Relaxed structures from a DFT study of these cases:
- the reaction Hf(CH3)* + F* + CH4(g) → Hf(CH3)2* + HF(g) at a top Hf atom (originally bonded to 6 F) on amorphous HfF4
- the reaction Hf(CH3)2* + 2 F* → Hf vacancy + HfF2(CH3)2(g) at a top Hf atom (originally bonded to 6 F) on amorphous HfF4
- the reaction Hf* + 4 F* → Hf vacancy + HfF4(g) at a top Hf atom (originally bonded to 6 F) on amorphous HfF4
- the reaction Hf* + 4 F* + 2 CH4(g) → Hf vacancy + HfF2(CH3)2(g) + 2 HF(g) at a top Hf atom (originally bonded to 6 F) on amorphous HfF4
- the reaction Hf(CH3)* + F* + Al(CH3)3(g) → Hf(CH3)2* + AlF(CH3)2(g) at a top Hf atom (originally bonded to 6 F) on amorphous HfF4
- the reaction Hf* + 4 F* + 2 Al(CH3)3(g) → Hf vacancy + HfF2(CH3)2(g) + 2 AlF(CH3)2(g) at a top Hf atom (originally bonded to 6 F) on amorphous HfF4
- a top Hf atom (originally bonded to 6 F) carrying 1 CH3 (the surface has 1 F fewer) on amorphous HfF4
- a top Hf atom (originally bonded to 6 F) carrying 2 CH3 (the surface has 2 F fewer) on amorphous HfF4

They can include metastable forms and reference structures, such as a clean host or a free molecule. Learned potentials proposed many of the starting structures, and made any amorphous part.

A slab (C2F82H6Hf21), relaxed in r2SCAN+rVV10 with the first 41 atoms held:
111
Lattice="11.8 0 0 0 11.8 0 0 0 30" pbc="T T F"
F 5.717 9.584 6
F 1.492 7.548 6.907
F 9.397 2.659 7.144
F 1.214 11.111 7.293
F 5.964 4.958 7.647
F 2.848 3.16 7.697
F 9.274 11.02 7.718
F 5.382 11.571 7.737
F 3.58 6.214 7.822
F 3.494 8.928 7.803
Hf 5.394 9.531 7.841
F 5.854 7.575 8.051
F 11.416 1.073 8.326
F 5.754 2.096 8.572
F 0.294 3.442 8.555
F 7.288 9.639 8.612
F 8.407 6.707 8.658
Hf 2.073 7.484 8.687
Hf 10.201 2.698 8.822
F 10.072 4.825 8.817
F 11.653 7.276 8.796
F 3.118 0.094 8.944
F 1.584 5.478 9.087
Hf 5.205 5.897 9.073
Hf 1.021 11.507 9.11
F 1.482 9.423 9.271
Hf 2.189 3.504 9.42
Hf 8.826 10.73 9.517
Hf 5.036 0.693 9.615
F 9.318 0.978 9.594
F 9.474 8.8 9.646
Hf 9.971 6.732 9.745
F 4.931 10.3 9.732
F 11.016 10.793 9.744
F 8.427 3.249 9.844
F 3.878 7.447 9.807
F 1.375 1.622 9.867
F 7.02 11.754 9.894
F 3.743 4.77 10.005
F 3.712 2.307 10.123
F 6.196 4.356 10.172
F 6.237 6.865 10.551
F 10.853 2.777 10.881
F 1.63 7.316 10.856
F 10.92 5.343 11.004
F 1.732 11.206 11.124
F 6.03 1.939 11.165
F 11.068 7.796 11.22
F 1.273 3.826 11.302
F 8.692 6.623 11.322
F 7.455 8.941 11.434
F 4.167 0.221 11.478
Hf 7.341 3.421 11.556
F 9.033 11.051 11.605
F 8.416 1.667 12.033
F 11.295 0.411 12.118
F 9.149 4.108 12.224
F 6.856 5.189 12.412
Hf 7.047 7.332 12.431
Hf 11.32 3.986 12.496
F 2.288 9.207 12.482
Hf 0.763 7.764 12.624
F 11.585 9.589 12.819
F 4.649 10.039 12.842
Hf 2.907 11.113 12.781
F 0.579 5.719 12.888
F 5.117 7.014 12.928
F 2.354 1.308 13.023
Hf 9.68 0.484 13.123
F 3.994 4.403 13.304
F 2.53 6.918 13.444
F 10.497 2.384 13.467
F 6.777 2.954 13.508
F 10.754 7.384 13.602
F 1.09 3.357 13.74
F 4.608 1.47 13.773
F 8.312 6.838 13.877
F 6.761 8.843 13.862
F 6.551 11.551 13.907
F 9.502 10.42 14.06
F 1.319 11.012 14.096
F 10.455 4.848 14.243
Hf 3.057 2.819 14.322
F 8.377 1.198 14.624
Hf 4.006 6.222 14.687
F 0.934 8.47 14.664
F 10.971 0.275 14.77
F 3.636 10.997 14.761
F 4.346 8.378 14.889
Hf 5.481 10.055 14.873
Hf 11.437 10.064 14.909
Hf 6.366 1.643 15.035
F 5.796 5.708 15.067
F 2.763 4.609 15.302
Hf 10.07 6.51 15.401
F 4.839 2.989 15.5
F 2.409 1.851 15.793
F 10.262 8.545 15.755
F 5.574 0.089 16.062
H 0.915 6.07 16.29
F 3.475 6.677 16.44
F 6.354 9.44 16.426
H 7.911 5.141 16.497
F 7.129 2.376 16.583
C 11.709 5.986 16.714
C 8.387 6.108 16.696
H 7.594 6.86 16.653
F 0.227 10.399 16.655
H 11.596 4.947 17.051
H 11.697 6.614 17.614
H 8.771 6.076 17.725

A slab (C2F82H6Hf21), relaxed in r2SCAN+rVV10 with the first 41 atoms held:
111
Lattice="11.8 0 0 0 11.8 0 0 0 30" pbc="T T F"
F 5.717 9.584 6
F 1.492 7.548 6.907
F 9.397 2.659 7.144
F 1.214 11.111 7.293
F 5.964 4.958 7.647
F 2.848 3.16 7.697
F 9.274 11.02 7.718
F 5.382 11.571 7.737
F 3.58 6.214 7.822
F 3.494 8.928 7.803
Hf 5.394 9.531 7.841
F 5.854 7.575 8.051
F 11.416 1.073 8.326
F 5.754 2.096 8.572
F 0.294 3.442 8.555
F 7.288 9.639 8.612
F 8.407 6.707 8.658
Hf 2.073 7.484 8.687
Hf 10.201 2.698 8.822
F 10.072 4.825 8.817
F 11.653 7.276 8.796
F 3.118 0.094 8.944
F 1.584 5.478 9.087
Hf 5.205 5.897 9.073
Hf 1.021 11.507 9.11
F 1.482 9.423 9.271
Hf 2.189 3.504 9.42
Hf 8.826 10.73 9.517
Hf 5.036 0.693 9.615
F 9.318 0.978 9.594
F 9.474 8.8 9.646
Hf 9.971 6.732 9.745
F 4.931 10.3 9.732
F 11.016 10.793 9.744
F 8.427 3.249 9.844
F 3.878 7.447 9.807
F 1.375 1.622 9.867
F 7.02 11.754 9.894
F 3.743 4.77 10.005
F 3.712 2.307 10.123
F 6.196 4.356 10.172
F 6.269 6.848 10.532
F 10.856 2.775 10.881
F 1.649 7.324 10.863
F 10.915 5.331 10.998
F 1.725 11.214 11.129
F 6.025 1.93 11.17
F 11.078 7.783 11.234
F 1.283 3.814 11.308
F 8.673 6.621 11.308
F 4.154 0.239 11.477
Hf 7.345 3.407 11.541
F 7.42 8.904 11.533
F 9.03 11.044 11.604
F 8.418 1.656 12.025
F 11.294 0.409 12.116
F 9.148 4.098 12.23
F 6.854 5.169 12.382
Hf 11.322 3.993 12.491
Hf 6.994 7.281 12.493
F 2.308 9.222 12.496
Hf 0.786 7.78 12.626
F 4.951 7.159 12.67
F 0.598 5.722 12.848
F 11.596 9.598 12.814
Hf 2.894 11.144 12.787
F 4.642 10.092 12.864
F 2.374 1.356 13.033
Hf 9.681 0.483 13.12
F 4.162 4.441 13.278
F 10.508 2.384 13.464
F 6.796 2.949 13.505
F 2.51 6.92 13.524
F 10.838 7.397 13.645
F 1.105 3.382 13.747
F 4.614 1.49 13.8
F 8.448 6.928 13.817
F 6.685 8.804 13.935
F 6.552 11.535 13.955
F 9.501 10.417 14.051
F 1.293 11.062 14.079
F 10.465 4.866 14.235
Hf 3.084 2.889 14.304
F 6.116 6.187 14.513
Hf 4.157 6.264 14.518
F 8.376 1.207 14.622
F 0.971 8.529 14.677
F 10.949 0.281 14.78
F 3.595 11.015 14.782
F 4.239 8.393 14.858
Hf 5.428 10.064 14.899
Hf 11.433 10.07 14.906
Hf 6.374 1.648 15.04
F 2.789 4.731 15.167
F 4.896 3.095 15.449
Hf 10.05 6.519 15.395
F 2.486 1.958 15.809
F 10.255 8.553 15.764
F 5.54 0.118 16.072
H 0.895 6.095 16.233
H 7.835 5.132 16.363
F 4.201 6.386 16.396
F 6.198 9.43 16.497
F 7.122 2.368 16.601
C 8.337 6.067 16.641
H 7.567 6.844 16.645
C 11.709 6.002 16.701
F 0.218 10.418 16.653
H 11.624 4.962 17.042
H 11.723 6.632 17.598
H 8.697 5.942 17.671

A slab (C2F82H6Hf21), relaxed in r2SCAN+rVV10 with the first 41 atoms held:
111
Lattice="11.8 0 0 0 11.8 0 0 0 30" pbc="T T F"
F 5.717 9.584 6
F 1.492 7.548 6.907
F 9.397 2.659 7.144
F 1.214 11.111 7.293
F 5.964 4.958 7.647
F 2.848 3.16 7.697
F 9.274 11.02 7.718
F 5.382 11.571 7.737
F 3.58 6.214 7.822
F 3.494 8.928 7.803
Hf 5.394 9.531 7.841
F 5.854 7.575 8.051
F 11.416 1.073 8.326
F 5.754 2.096 8.572
F 0.294 3.442 8.555
F 7.288 9.639 8.612
F 8.407 6.707 8.658
Hf 2.073 7.484 8.687
Hf 10.201 2.698 8.822
F 10.072 4.825 8.817
F 11.653 7.276 8.796
F 3.118 0.094 8.944
F 1.584 5.478 9.087
Hf 5.205 5.897 9.073
Hf 1.021 11.507 9.11
F 1.482 9.423 9.271
Hf 2.189 3.504 9.42
Hf 8.826 10.73 9.517
Hf 5.036 0.693 9.615
F 9.318 0.978 9.594
F 9.474 8.8 9.646
Hf 9.971 6.732 9.745
F 4.931 10.3 9.732
F 11.016 10.793 9.744
F 8.427 3.249 9.844
F 3.878 7.447 9.807
F 1.375 1.622 9.867
F 7.02 11.754 9.894
F 3.743 4.77 10.005
F 3.712 2.307 10.123
F 6.196 4.356 10.172
F 6.279 6.866 10.512
F 1.657 7.326 10.821
F 10.87 2.754 10.88
F 10.931 5.31 10.971
F 1.681 11.221 11.147
F 6.02 1.916 11.162
F 1.308 3.879 11.308
F 8.66 6.607 11.279
F 11.035 7.668 11.371
F 4.082 0.275 11.482
Hf 7.338 3.408 11.545
F 7.443 8.932 11.454
F 9.038 11.068 11.597
F 8.403 1.652 12.045
F 11.304 0.309 12.208
F 9.137 4.061 12.177
F 6.88 5.205 12.371
Hf 7.015 7.325 12.446
F 2.316 9.229 12.445
Hf 11.308 4.019 12.513
F 4.973 7.205 12.614
Hf 0.875 7.79 12.582
F 4.606 10.153 12.849
Hf 2.842 11.186 12.816
F 0.539 5.862 12.893
F 11.432 9.409 12.851
Hf 9.663 0.496 13.153
F 2.318 1.34 13.185
F 4.249 4.504 13.308
F 10.565 2.361 13.466
F 6.772 2.973 13.491
F 2.595 6.937 13.476
F 1.166 3.481 13.743
F 8.614 7.078 13.704
F 4.598 1.577 13.843
F 6.701 8.9 13.846
F 6.563 11.631 13.93
F 10.462 4.973 14.012
F 9.376 10.442 14.044
F 1.225 10.843 14.088
Hf 3.107 2.974 14.361
F 6.26 6.393 14.427
Hf 4.258 6.324 14.486
F 0.77 8.275 14.608
F 8.395 1.285 14.662
F 10.914 0.176 14.835
F 4.273 8.436 14.834
F 3.564 11.044 14.782
Hf 11.276 9.932 14.909
Hf 5.446 10.148 14.851
Hf 6.403 1.736 15.092
F 2.849 4.845 15.172
F 10.113 8.334 15.33
F 4.941 3.191 15.485
F 8.254 4.634 15.473
Hf 9.191 6.29 15.615
F 2.511 2.101 15.895
F 5.503 0.168 16.025
H 0.15 6.034 16.067
F 4.446 6.384 16.355
F 6.244 9.509 16.426
C 11.054 5.839 16.664
F 0.015 10.1 16.694
F 7.07 2.237 16.758
H 11.093 4.788 16.971
H 6.951 7.032 17.112
C 8.03 7.019 17.291
H 11.119 6.451 17.572
H 8.323 8.008 17.656
H 8.203 6.305 18.109

A slab (C2F82H6Hf21), relaxed in r2SCAN+rVV10 with the first 41 atoms held:
111
Lattice="11.8 0 0 0 11.8 0 0 0 30" pbc="T T F"
F 5.717 9.584 6
F 1.492 7.548 6.907
F 9.397 2.659 7.144
F 1.214 11.111 7.293
F 5.964 4.958 7.647
F 2.848 3.16 7.697
F 9.274 11.02 7.718
F 5.382 11.571 7.737
F 3.58 6.214 7.822
F 3.494 8.928 7.803
Hf 5.394 9.531 7.841
F 5.854 7.575 8.051
F 11.416 1.073 8.326
F 5.754 2.096 8.572
F 0.294 3.442 8.555
F 7.288 9.639 8.612
F 8.407 6.707 8.658
Hf 2.073 7.484 8.687
Hf 10.201 2.698 8.822
F 10.072 4.825 8.817
F 11.653 7.276 8.796
F 3.118 0.094 8.944
F 1.584 5.478 9.087
Hf 5.205 5.897 9.073
Hf 1.021 11.507 9.11
F 1.482 9.423 9.271
Hf 2.189 3.504 9.42
Hf 8.826 10.73 9.517
Hf 5.036 0.693 9.615
F 9.318 0.978 9.594
F 9.474 8.8 9.646
Hf 9.971 6.732 9.745
F 4.931 10.3 9.732
F 11.016 10.793 9.744
F 8.427 3.249 9.844
F 3.878 7.447 9.807
F 1.375 1.622 9.867
F 7.02 11.754 9.894
F 3.743 4.77 10.005
F 3.712 2.307 10.123
F 6.196 4.356 10.172
F 6.167 6.942 10.593
F 10.852 2.707 10.833
F 1.579 7.266 10.847
F 6.03 1.948 11.091
F 10.899 5.316 11.055
F 11.028 7.803 11.246
F 1.579 11.199 11.187
F 1.266 3.727 11.29
F 8.691 6.721 11.332
F 7.525 9.096 11.297
F 4.071 0.099 11.461
Hf 7.324 3.453 11.535
F 9.249 11.135 11.674
F 8.417 1.762 11.945
F 9.151 4.082 12.274
F 6.91 5.31 12.359
Hf 7.091 7.511 12.361
Hf 11.3 3.831 12.501
F 2.173 9.123 12.493
Hf 0.682 7.538 12.681
Hf 2.828 11.005 12.819
F 6.976 0.022 12.876
F 0.723 5.495 12.894
F 4.647 9.98 12.954
F 2.107 1.083 13.125
F 10.58 1.94 13.192
F 3.848 4.266 13.152
F 2.724 6.789 13.224
F 5.278 7.054 13.211
F 11.453 9.244 13.193
Hf 9.043 0.459 13.377
F 4.417 1.76 13.369
F 6.59 3.047 13.361
F 10.681 6.835 13.545
F 1.054 3.194 13.74
F 6.788 9.095 13.692
F 8.19 7.006 13.899
F 10.653 11.353 14.07
Hf 2.976 2.634 14.313
F 10.57 4.403 14.289
F 1.443 10.744 14.312
Hf 4.039 5.919 14.428
Hf 5.965 10.877 14.426
F 3.954 11.441 14.585
F 8.412 1.898 14.716
F 1.008 7.909 14.656
F 8.142 11.04 14.748
F 5.774 5.006 15.038
F 8.246 4.44 15.245
F 6.21 0.957 15.282
F 2.771 4.587 15.286
Hf 11.652 9.714 15.305
Hf 6.742 3.051 15.429
Hf 9.725 6.122 15.356
F 4.694 2.927 15.576
F 10.33 8.168 15.574
F 2.346 1.699 15.814
F 3.933 7.126 15.856
F 5.891 9.989 16.066
H 0.482 5.663 16.31
H 7.247 6.867 16.487
F 10.54 10.704 16.476
F 1.126 9.511 16.669
C 11.29 5.637 16.778
C 8.248 6.669 16.887
H 11.15 4.616 17.158
F 7.04 2.934 17.271
H 8.549 7.554 17.455
H 8.148 5.842 17.603
H 11.314 6.31 17.639
